Relaxed crystal structures

Cs2NaIrF6 (Fm-3m), relaxed in r2SCAN:
{"group": "Fm-3m", "cell": {"a": 8.749}, "sites": [["Cs", "8c", 0.25, 0.25, 0.25], ["Na", "4a", 0, 0, 0], ["Ir", "4b", 0.5, 0.5, 0.5], ["F", "24e", 0.268, 0, 0]]}

Cs2NaErF6 (Fm-3m), relaxed in r2SCAN:
{"group": "Fm-3m", "cell": {"a": 8.985}, "sites": [["Cs", "8c", 0.25, 0.25, 0.25], ["Na", "4a", 0, 0, 0], ["Er", "4b", 0.5, 0.5, 0.5], ["F", "24e", 0.2609, 0, 0]]}

Cs2PaUO6 (Fm-3m), relaxed in r2SCAN:
{"group": "Fm-3m", "cell": {"a": 8.815}, "sites": [["Cs", "8c", 0.25, 0.25, 0.25], ["Pa", "4a", 0, 0, 0], ["U", "4b", 0.5, 0.5, 0.5], ["O", "24e", 0.2512, 0, 0]]}

Cs2HgCdF6 (Fm-3m), relaxed in r2SCAN:
{"group": "Fm-3m", "cell": {"a": 9.061}, "sites": [["Cs", "8c", 0.25, 0.25, 0.25], ["Cd", "4a", 0, 0, 0], ["Hg", "4b", 0.5, 0.5, 0.5], ["F", "24e", 0.2456, 0, 0]]}

Cs2YbCdF6 (Fm-3m), relaxed in r2SCAN:
{"group": "Fm-3m", "cell": {"a": 9.091}, "sites": [["Cs", "8c", 0.25, 0.25, 0.25], ["Cd", "4a", 0, 0, 0], ["Yb", "4b", 0.5, 0.5, 0.5], ["F", "24e", 0.2511, 0, 0]]}

Cs2CaCdF6 (Fm-3m), relaxed in r2SCAN:
{"group": "Fm-3m", "cell": {"a": 8.992}, "sites": [["Cs", "8c", 0.25, 0.25, 0.25], ["Cd", "4a", 0, 0, 0], ["Ca", "4b", 0.5, 0.5, 0.5], ["F", "24e", 0.2494, 0, 0]]}

Cs2KCrF6 (Fm-3m), relaxed in r2SCAN:
{"group": "Fm-3m", "cell": {"a": 8.989}, "sites": [["Cs", "8c", 0.25, 0.25, 0.25], ["K", "4a", 0, 0, 0], ["Cr", "4b", 0.5, 0.5, 0.5], ["F", "24e", 0.2863, 0, 0]]}

Cs2HgCdF6 (Fm-3m), relaxed in PBEsol:
{"group": "Fm-3m", "cell": {"a": 9.032}, "sites": [["Cs", "8c", 0.25, 0.25, 0.25], ["Cd", "4a", 0, 0, 0], ["Hg", "4b", 0.5, 0.5, 0.5], ["F", "24e", 0.2457, 0, 0]]}
